Relaxed structures from a DFT study of Ta(CH3C(CH2)CH3)Cl4 adsorbed on Al-terminated Al3Ta(110)

They can include metastable forms and reference structures, such as a clean host or a free molecule. Learned potentials proposed many of the starting structures, and made any amorphous part.

A slab (Al66C4Cl4H8Ta19), relaxed in rev-vdW-DF2 with the first 48 atoms held:
101
Lattice="10.8783 0 0 -2.7196 12.8247 0 0 0 27.5" pbc="T T F"
Al 1.36 2.138 6
Al 4.079 2.138 6
Al 6.799 2.138 6
Al 9.518 2.138 6
Al -1.36 6.412 6
Al 1.36 6.412 6
Al 4.079 6.412 6
Al 6.799 6.412 6
Al -1.36 10.687 6
Al 1.36 10.687 6
Al 4.079 10.687 6
Al 6.799 10.687 6
Al 0 0 7.36
Ta 2.72 0 7.36
Al 5.439 0 7.36
Ta 8.159 0 7.36
Ta 0 4.275 7.36
Al 2.72 4.275 7.36
Ta 5.439 4.275 7.36
Al 8.159 4.275 7.36
Al 0 8.55 7.36
Ta 2.72 8.55 7.36
Al 5.439 8.55 7.36
Ta 8.159 8.55 7.36
Al 1.36 2.138 8.72
Al 4.079 2.138 8.72
Al 6.799 2.138 8.72
Al 9.518 2.138 8.72
Al -1.36 6.412 8.72
Al 1.36 6.412 8.72
Al 4.079 6.412 8.72
Al 6.799 6.412 8.72
Al -1.36 10.687 8.72
Al 1.36 10.687 8.72
Al 4.079 10.687 8.72
Al 6.799 10.687 8.72
Ta 0 0 10.079
Al 2.72 0 10.079
Ta 5.439 0 10.079
Al 8.159 0 10.079
Al 0 4.275 10.079
Ta 2.72 4.275 10.079
Al 5.439 4.275 10.079
Ta 8.159 4.275 10.079
Ta 0 8.55 10.079
Al 2.72 8.55 10.079
Ta 5.439 8.55 10.079
Al 8.159 8.55 10.079
Al 1.363 2.145 11.416
Al 4.079 2.138 11.42
Al 6.796 2.13 11.416
Al 9.519 2.137 11.414
Al -1.358 6.407 11.393
Al 1.361 6.417 11.433
Al 4.077 6.418 11.415
Al 6.795 6.409 11.397
Al -1.356 10.69 11.398
Al 1.362 10.682 11.414
Al 4.078 10.682 11.431
Al 6.798 10.692 11.392
Ta -0.006 4.291 12.784
Ta 5.438 4.284 12.795
Ta 2.72 8.549 12.789
Ta 8.159 8.55 12.774
Ta 0.002 12.816 12.796
Ta 5.445 12.809 12.784
Al 0.004 0.021 12.99
Al 8.155 4.254 12.99
Al 0.001 8.535 12.983
Al 5.439 8.562 12.982
Al 2.714 4.318 13.055
Al 2.724 12.785 13.054
Al 6.812 6.409 14.015
Al 9.497 6.397 14.011
Al -1.371 10.689 14.016
Al 6.821 10.702 14.011
Al 1.36 2.146 14.055
Al 4.08 2.138 14.055
Al 6.799 2.13 14.055
Al 9.519 2.138 14.052
Al 4.093 6.464 14.093
Al 1.347 10.635 14.089
Al 4.09 10.652 14.146
Al 1.347 6.447 14.155
Cl 1.127 6.651 16.49
Cl 4.323 10.431 16.489
Cl 4.472 6.926 16.62
Cl 0.94 10.124 16.641
Ta 2.728 8.555 16.857
C 2.23 8.014 18.896
C 3.235 9.064 18.957
H 5.401 9.372 19.001
H 3.46 11.237 19.072
H 2.511 6.984 19.15
H 4.91 7.671 19.197
H 1.194 8.243 19.174
H 1.774 10.68 19.202
C 4.636 8.707 19.433
C 2.813 10.437 19.462
H 4.684 8.824 20.531
H 2.895 10.453 20.564

A slab (Al66C4Cl4H8Ta19), relaxed in rev-vdW-DF2 with the first 48 atoms held:
101
Lattice="10.8783 0 0 -2.7196 12.8247 0 0 0 27.5" pbc="T T F"
Al 1.36 2.138 6
Al 4.079 2.138 6
Al 6.799 2.138 6
Al 9.518 2.138 6
Al -1.36 6.412 6
Al 1.36 6.412 6
Al 4.079 6.412 6
Al 6.799 6.412 6
Al -1.36 10.687 6
Al 1.36 10.687 6
Al 4.079 10.687 6
Al 6.799 10.687 6
Al 0 0 7.36
Ta 2.72 0 7.36
Al 5.439 0 7.36
Ta 8.159 0 7.36
Ta 0 4.275 7.36
Al 2.72 4.275 7.36
Ta 5.439 4.275 7.36
Al 8.159 4.275 7.36
Al 0 8.55 7.36
Ta 2.72 8.55 7.36
Al 5.439 8.55 7.36
Ta 8.159 8.55 7.36
Al 1.36 2.138 8.72
Al 4.079 2.138 8.72
Al 6.799 2.138 8.72
Al 9.518 2.138 8.72
Al -1.36 6.412 8.72
Al 1.36 6.412 8.72
Al 4.079 6.412 8.72
Al 6.799 6.412 8.72
Al -1.36 10.687 8.72
Al 1.36 10.687 8.72
Al 4.079 10.687 8.72
Al 6.799 10.687 8.72
Ta 0 0 10.079
Al 2.72 0 10.079
Ta 5.439 0 10.079
Al 8.159 0 10.079
Al 0 4.275 10.079
Ta 2.72 4.275 10.079
Al 5.439 4.275 10.079
Ta 8.159 4.275 10.079
Ta 0 8.55 10.079
Al 2.72 8.55 10.079
Ta 5.439 8.55 10.079
Al 8.159 8.55 10.079
Al 4.078 2.125 11.416
Al 6.797 2.133 11.399
Al 9.511 2.14 11.413
Al -1.359 6.418 11.45
Al 1.361 6.415 11.391
Al 4.075 6.404 11.381
Al 6.802 6.416 11.405
Al -1.358 10.685 11.42
Al 1.359 10.683 11.417
Al 4.082 10.687 11.415
Al 6.803 10.688 11.415
Al 1.353 2.138 11.477
Ta 2.725 0.001 12.777
Ta 8.163 0.029 12.778
Ta -0.011 4.308 12.819
Ta 5.436 4.253 12.75
Ta 2.727 8.53 12.785
Ta 8.161 8.543 12.799
Al 2.72 12.818 12.946
Al 2.729 4.237 12.974
Al 8.139 4.274 12.966
Al -0.002 8.538 13.034
Al 5.446 8.572 12.999
Al -2.709 12.815 12.984
Al 4.142 6.406 13.994
Al 6.785 6.407 14.034
Al 6.773 2.118 14.095
Al 9.528 2.079 14.108
Al 1.419 6.451 14.051
Al -1.346 10.691 14.064
Al 1.372 10.691 14.063
Al 4.088 10.7 14.061
Al 6.794 10.694 14.058
Al 4.071 2.109 14.151
Al 9.49 6.433 14.232
Al 1.39 2.034 14.261
Ta 0.168 4.154 15.479
Cl 5.413 1.866 16.114
Cl 2.046 5.527 16.238
Cl 9.071 2.938 16.313
Cl -1.191 6.134 16.573
H 0.682 1.645 17.428
H 2.309 2.549 17.376
C 1.276 2.509 17.729
C 0.836 3.361 18.688
H 2.7 4.468 18.788
H 9.803 2.369 18.957
H 9.76 4.143 19.16
H 1.238 5.429 19.163
C -0.515 3.234 19.327
C 1.71 4.437 19.26
H 1.846 4.259 20.34
H -0.398 3.136 20.419

A slab (Al66C4Cl4H8Ta19), relaxed in rev-vdW-DF2 with the first 48 atoms held:
101
Lattice="10.8783 0 0 -2.7196 12.8247 0 0 0 27.5" pbc="T T F"
Al 1.36 2.138 6
Al 4.079 2.138 6
Al 6.799 2.138 6
Al 9.518 2.138 6
Al -1.36 6.412 6
Al 1.36 6.412 6
Al 4.079 6.412 6
Al 6.799 6.412 6
Al -1.36 10.687 6
Al 1.36 10.687 6
Al 4.079 10.687 6
Al 6.799 10.687 6
Al 0 0 7.36
Ta 2.72 0 7.36
Al 5.439 0 7.36
Ta 8.159 0 7.36
Ta 0 4.275 7.36
Al 2.72 4.275 7.36
Ta 5.439 4.275 7.36
Al 8.159 4.275 7.36
Al 0 8.55 7.36
Ta 2.72 8.55 7.36
Al 5.439 8.55 7.36
Ta 8.159 8.55 7.36
Al 1.36 2.138 8.72
Al 4.079 2.138 8.72
Al 6.799 2.138 8.72
Al 9.518 2.138 8.72
Al -1.36 6.412 8.72
Al 1.36 6.412 8.72
Al 4.079 6.412 8.72
Al 6.799 6.412 8.72
Al -1.36 10.687 8.72
Al 1.36 10.687 8.72
Al 4.079 10.687 8.72
Al 6.799 10.687 8.72
Ta 0 0 10.079
Al 2.72 0 10.079
Ta 5.439 0 10.079
Al 8.159 0 10.079
Al 0 4.275 10.079
Ta 2.72 4.275 10.079
Al 5.439 4.275 10.079
Ta 8.159 4.275 10.079
Ta 0 8.55 10.079
Al 2.72 8.55 10.079
Ta 5.439 8.55 10.079
Al 8.159 8.55 10.079
Al 1.358 2.143 11.393
Al 4.083 2.14 11.397
Al 6.802 2.132 11.415
Al 9.517 2.133 11.433
Al 1.36 6.412 11.414
Al 4.082 6.42 11.416
Al 6.799 6.412 11.42
Al 9.516 6.405 11.416
Al -1.364 10.684 11.397
Al 1.361 10.682 11.392
Al 4.08 10.692 11.43
Al 6.796 10.693 11.414
Ta 2.719 0 12.774
Ta 8.158 0 12.789
Ta 0.006 4.259 12.784
Ta 5.44 4.265 12.795
Ta 2.713 8.566 12.784
Ta 8.157 8.559 12.796
Al -0.001 0.014 12.982
Al 2.724 4.295 12.99
Al -0.005 8.529 12.99
Al 2.72 12.812 12.982
Al 8.164 4.232 13.055
Al 5.434 8.589 13.054
Al 4.067 2.14 14.015
Al 1.381 2.152 14.011
Al -1.348 10.685 14.015
Al 1.337 10.672 14.01
Al 6.786 2.085 14.093
Al 1.359 6.412 14.052
Al 4.079 6.42 14.055
Al 6.799 6.412 14.055
Al 9.518 6.404 14.055
Al 4.068 10.721 14.145
Al 6.812 10.739 14.09
Al 9.53 2.102 14.156
Cl 9.75 1.892 16.489
Cl 3.839 10.931 16.488
Cl 6.406 1.61 16.625
Cl 7.224 11.243 16.634
Ta 5.433 12.81 16.855
C 8.657 0.52 18.894
H 2.776 11.964 19.009
C 4.939 12.288 18.955
H 4.727 10.113 19.06
H 9.695 0.295 19.167
H 5.973 0.845 19.201
H 8.37 1.546 19.153
H 6.409 10.68 19.194
C 3.537 12.636 19.437
C 5.369 10.916 19.454
H 3.496 12.52 20.536
H 5.285 10.893 20.556

A slab (Al66C4Cl4H8Ta19), relaxed in rev-vdW-DF2 with the first 48 atoms held:
101
Lattice="10.8783 0 0 -2.7196 12.8247 0 0 0 27.5" pbc="T T F"
Al 1.36 2.138 6
Al 4.079 2.138 6
Al 6.799 2.138 6
Al 9.518 2.138 6
Al -1.36 6.412 6
Al 1.36 6.412 6
Al 4.079 6.412 6
Al 6.799 6.412 6
Al -1.36 10.687 6
Al 1.36 10.687 6
Al 4.079 10.687 6
Al 6.799 10.687 6
Al 0 0 7.36
Ta 2.72 0 7.36
Al 5.439 0 7.36
Ta 8.159 0 7.36
Ta 0 4.275 7.36
Al 2.72 4.275 7.36
Ta 5.439 4.275 7.36
Al 8.159 4.275 7.36
Al 0 8.55 7.36
Ta 2.72 8.55 7.36
Al 5.439 8.55 7.36
Ta 8.159 8.55 7.36
Al 1.36 2.138 8.72
Al 4.079 2.138 8.72
Al 6.799 2.138 8.72
Al 9.518 2.138 8.72
Al -1.36 6.412 8.72
Al 1.36 6.412 8.72
Al 4.079 6.412 8.72
Al 6.799 6.412 8.72
Al -1.36 10.687 8.72
Al 1.36 10.687 8.72
Al 4.079 10.687 8.72
Al 6.799 10.687 8.72
Ta 0 0 10.079
Al 2.72 0 10.079
Ta 5.439 0 10.079
Al 8.159 0 10.079
Al 0 4.275 10.079
Ta 2.72 4.275 10.079
Al 5.439 4.275 10.079
Ta 8.159 4.275 10.079
Ta 0 8.55 10.079
Al 2.72 8.55 10.079
Ta 5.439 8.55 10.079
Al 8.159 8.55 10.079
Al 1.358 2.141 11.431
Al 4.077 2.132 11.394
Al 6.802 2.134 11.396
Al 9.521 2.143 11.415
Al -1.358 6.408 11.43
Al 1.357 6.407 11.415
Al 4.076 6.415 11.396
Al 6.801 6.417 11.394
Al -1.36 10.687 11.42
Al 1.359 10.681 11.416
Al 4.079 10.687 11.414
Al 6.8 10.693 11.416
Ta 2.726 0.011 12.788
Ta 8.158 0.014 12.79
Ta 0 4.275 12.789
Ta 5.439 4.275 12.774
Ta 2.72 8.535 12.791
Ta 8.152 8.539 12.789
Al 2.718 4.258 12.982
Al 8.16 4.29 12.983
Al 5.436 8.569 12.988
Al 2.723 12.805 12.988
Al 0.006 0.041 13.057
Al -0.005 8.511 13.056
Al 4.101 2.122 14.012
Al 6.788 2.135 14.015
Al 4.09 6.414 14.015
Al 6.777 6.427 14.012
Al 9.505 2.189 14.091
Al 1.374 6.36 14.088
Al 9.51 6.378 14.148
Al -1.36 10.688 14.056
Al 1.353 10.686 14.054
Al 4.079 10.687 14.054
Al 6.806 10.689 14.054
Al 1.37 2.171 14.156
Cl 1.597 2.377 16.49
Cl 9.28 6.159 16.493
Cl 9.132 2.655 16.627
Cl 1.784 5.85 16.641
Ta -0.003 4.282 16.862
C 0.503 3.742 18.899
C -0.5 4.793 18.962
H 8.213 5.105 19.015
H -0.719 6.968 19.073
H 0.222 2.713 19.155
H 8.701 3.402 19.205
H 1.541 3.97 19.173
H 0.965 6.405 19.206
C 8.978 4.438 19.443
C -0.075 6.166 19.465
H 8.935 4.551 20.542
H -0.159 6.184 20.567

A slab (Al66C4Cl4H8Ta19), relaxed in rev-vdW-DF2 with the first 48 atoms held:
101
Lattice="10.8783 0 0 -2.7196 12.8247 0 0 0 27.5" pbc="T T F"
Al 1.36 2.138 6
Al 4.079 2.138 6
Al 6.799 2.138 6
Al 9.518 2.138 6
Al -1.36 6.412 6
Al 1.36 6.412 6
Al 4.079 6.412 6
Al 6.799 6.412 6
Al -1.36 10.687 6
Al 1.36 10.687 6
Al 4.079 10.687 6
Al 6.799 10.687 6
Al 0 0 7.36
Ta 2.72 0 7.36
Al 5.439 0 7.36
Ta 8.159 0 7.36
Ta 0 4.275 7.36
Al 2.72 4.275 7.36
Ta 5.439 4.275 7.36
Al 8.159 4.275 7.36
Al 0 8.55 7.36
Ta 2.72 8.55 7.36
Al 5.439 8.55 7.36
Ta 8.159 8.55 7.36
Al 1.36 2.138 8.72
Al 4.079 2.138 8.72
Al 6.799 2.138 8.72
Al 9.518 2.138 8.72
Al -1.36 6.412 8.72
Al 1.36 6.412 8.72
Al 4.079 6.412 8.72
Al 6.799 6.412 8.72
Al -1.36 10.687 8.72
Al 1.36 10.687 8.72
Al 4.079 10.687 8.72
Al 6.799 10.687 8.72
Ta 0 0 10.079
Al 2.72 0 10.079
Ta 5.439 0 10.079
Al 8.159 0 10.079
Al 0 4.275 10.079
Ta 2.72 4.275 10.079
Al 5.439 4.275 10.079
Ta 8.159 4.275 10.079
Ta 0 8.55 10.079
Al 2.72 8.55 10.079
Ta 5.439 8.55 10.079
Al 8.159 8.55 10.079
Al 1.355 2.144 11.374
Al 4.083 2.142 11.393
Al 6.803 2.129 11.419
Al 1.36 6.415 11.416
Al 4.084 6.424 11.417
Al 6.801 6.412 11.419
Al 9.517 6.404 11.418
Al -1.363 10.684 11.395
Al 1.363 10.684 11.392
Al 4.081 10.697 11.432
Al 6.797 10.692 11.415
Al 9.515 2.127 11.46
Ta 2.72 0.001 12.768
Ta 0.007 4.253 12.785
Ta 5.439 4.268 12.786
Ta 2.716 8.573 12.788
Ta 8.159 8.559 12.799
Ta 5.442 12.822 12.801
Al 0.005 0.008 12.955
Al 2.725 4.309 12.983
Al -0.002 8.529 12.992
Al 2.72 12.823 12.974
Al 8.167 4.212 13.061
Al 5.436 8.596 13.062
Al 4.061 2.148 14.007
Al 1.388 2.157 13.967
Al -1.343 10.685 14.015
Al 1.339 10.675 14.014
Al 6.774 2.11 14.117
Al 1.359 6.413 14.055
Al 4.08 6.422 14.056
Al 6.8 6.41 14.053
Al 9.519 6.403 14.056
Al 6.822 10.748 14.101
Al 9.514 2.041 14.225
Al 4.07 10.74 14.15
H 0.21 1.693 16.18
H 10.026 3.157 16.184
Cl 3.892 11.306 16.348
C 10.078 2.077 16.407
Cl 6.545 2.076 16.514
Cl 7.24 11.475 16.507
Ta 8.374 0.463 16.594
C 9.662 1.748 17.791
H 8.352 3.507 17.923
H 0.426 0.322 18.112
C 9.004 2.894 18.558
C -0.162 1.067 18.662
Cl 4.896 12.751 18.79
H 0.536 1.833 19.046
H 9.795 3.549 18.965
H 8.411 2.514 19.402
H 10.249 0.573 19.526
